Relaxed structures: Fm-3m PbF2(111) on Fd-3m C(111)

1 cell of PbF2(111) on 3 of C(111), with [1-10] along [1-21]; the film is strained by +4.6% and +4.6% in the plane and −4.6% along its normal. The learned potential PET-MAD placed the film on the substrate, for up to three pairs of terminations. DFT then relaxed up to 6 Å on each side of the interface, with the rest of the substrate held and the rest of the film rigid, and the same atoms of each slab alone.

The interface (42 C, 12 F, 3 H and 6 Pb atoms), relaxed in r2SCAN+rVV10:
63
Lattice="0 4.3586 0 -3.7747 -2.1793 0 0 0 48" pbc="T T F"
H -3.773 0.726 7.404
H -1.257 0.726 7.404
H -2.515 2.905 7.404
C -3.774 0.726 8.504
C -1.258 0.726 8.504
C -2.516 2.905 8.504
C -3.774 -0.727 8.988
C -2.516 1.452 8.988
C -1.258 3.632 8.988
C -2.516 1.452 10.53
C 0 1.452 10.53
C -1.258 3.632 10.53
C -2.516 0 11.043
C -3.774 2.179 11.043
C -1.258 2.179 11.043
C -2.516 0 12.58
C 0 0 12.58
C -1.258 2.179 12.58
C -2.516 -1.453 13.094
C -1.258 0.726 13.094
C 0 2.906 13.094
C -2.516 -1.453 14.635
C -1.258 0.726 14.635
C 0 2.906 14.635
C -1.258 -0.726 15.149
C -2.516 1.453 15.149
C 0 1.453 15.149
C -1.258 -0.726 16.69
C -2.516 1.453 16.69
C 0 1.453 16.69
C -2.516 0 17.203
C 0 0 17.203
C -1.258 2.179 17.203
C -2.52 -0.004 18.749
C -3.773 2.174 18.75
C -1.262 2.175 18.753
C -1.259 0.719 19.245
C -0.003 2.901 19.249
C -2.519 -1.455 19.252
C -3.772 0.709 20.844
C -1.266 0.738 20.842
C -2.537 2.89 20.846
C -2.527 1.444 21.203
C -1.266 -0.731 21.27
C -0.007 1.443 21.337
F -1.265 3.626 22.727
Pb -3.774 -0.73 23.813
F -2.514 1.45 24.237
F -0.041 1.438 26.703
Pb -2.542 1.443 27.171
F -1.296 -0.747 27.866
F -2.552 1.436 29.607
Pb -1.291 -0.745 30.36
F -0.037 1.433 31.112
F -1.294 -0.744 32.853
Pb -0.033 1.434 33.606
F -2.554 1.433 34.358
F -0.035 1.435 36.099
Pb -2.558 1.438 36.878
F -1.294 -0.743 37.737
F -2.539 1.449 39.266
Pb -1.312 -0.752 40.092
F -0.025 1.449 40.506

The strained slab of Fm-3m PbF2(111) alone (12 F and 6 Pb atoms), relaxed in r2SCAN+rVV10:
18
Lattice="0 4.3586 0 -3.7747 -2.1793 0 0 0 30.24" pbc="T T F"
F -1.285 -0.735 6.65
Pb -0.066 1.43 7.044
F -2.538 1.447 7.849
F -0.044 1.438 9.385
Pb -2.558 1.441 10.235
F -1.3 -0.741 11.002
F -2.556 1.441 12.743
Pb -1.295 -0.74 13.496
F -0.042 1.438 14.248
F -1.298 -0.738 15.989
Pb -0.037 1.439 16.742
F -2.558 1.438 17.494
F -0.039 1.441 19.235
Pb -2.562 1.443 20.014
F -1.298 -0.737 20.873
F -2.543 1.454 22.402
Pb -1.316 -0.747 23.228
F -0.029 1.455 23.642
